Relaxed structures: Ta(110) on ZrN(001) (rock salt structure)

The metal film is strained to fit the substrate, and the learned potential PET-MAD placed it. DFT then relaxed the substrate's upper half and the film's two nearest planes, with the rest of the film rigid.

The substrate's slab alone (20 N and 20 Zr atoms), relaxed in r2SCAN+rVV10:
40
Lattice="3.2365 3.2365 0 -9.7096 6.4731 0 0 0 27.6651" pbc="T T F"
N 0 0 5.5
N -3.236 3.236 5.5
N 0 3.236 5.5
N -6.473 6.473 5.5
N -3.236 6.472 5.5
Zr -1.618 1.618 5.649
Zr 1.618 1.618 5.649
Zr -4.855 4.854 5.649
Zr -1.618 4.854 5.649
Zr -4.855 8.091 5.649
Zr 0 0 7.828
N -1.618 1.618 7.828
N 1.618 1.618 7.828
Zr -3.236 3.236 7.828
Zr 0 3.236 7.828
N -4.855 4.855 7.828
N -1.618 4.855 7.828
Zr -6.473 6.473 7.828
Zr -3.236 6.473 7.828
N -4.855 8.091 7.828
N 0 0 10.146
Zr -1.618 1.618 10.118
Zr 1.618 1.618 10.118
N -3.237 3.236 10.146
N 0 3.236 10.146
Zr -4.855 4.855 10.118
Zr -1.618 4.855 10.118
N -6.473 6.473 10.146
N -3.237 6.473 10.146
Zr -4.855 8.091 10.118
Zr 0 0 12.314
Zr -3.237 3.236 12.314
Zr 0 3.236 12.314
Zr -6.473 6.473 12.314
Zr -3.237 6.473 12.314
N -1.619 1.618 12.46
N 1.618 1.618 12.46
N -4.855 4.854 12.46
N -1.619 4.854 12.46
N -4.855 8.091 12.46

The strained film alone (28 Ta atoms), relaxed in r2SCAN+rVV10:
28
Lattice="3.2365 3.2365 0 -9.7096 6.4731 0 0 0 27.6651" pbc="T T F"
Ta -1.539 2.033 14.771
Ta 1.235 2.496 14.771
Ta -3.851 4.345 14.771
Ta -1.076 4.808 14.771
Ta -8.937 6.195 14.771
Ta -6.162 6.657 14.771
Ta -3.388 7.119 14.771
Ta -0.384 0.877 17.041
Ta -2.696 3.189 17.041
Ta 0.078 3.651 17.041
Ta -5.008 5.501 17.041
Ta -2.234 5.963 17.041
Ta -7.32 7.812 17.041
Ta -4.546 8.275 17.041
Ta -1.54 2.033 19.367
Ta 1.234 2.495 19.367
Ta -3.852 4.345 19.367
Ta -1.078 4.807 19.367
Ta -8.938 6.194 19.367
Ta -6.164 6.656 19.367
Ta -3.39 7.119 19.367
Ta -0.384 0.877 21.697
Ta -2.696 3.189 21.697
Ta 0.078 3.651 21.697
Ta -5.008 5.5 21.697
Ta -2.234 5.963 21.697
Ta -7.32 7.812 21.697
Ta -4.546 8.275 21.697
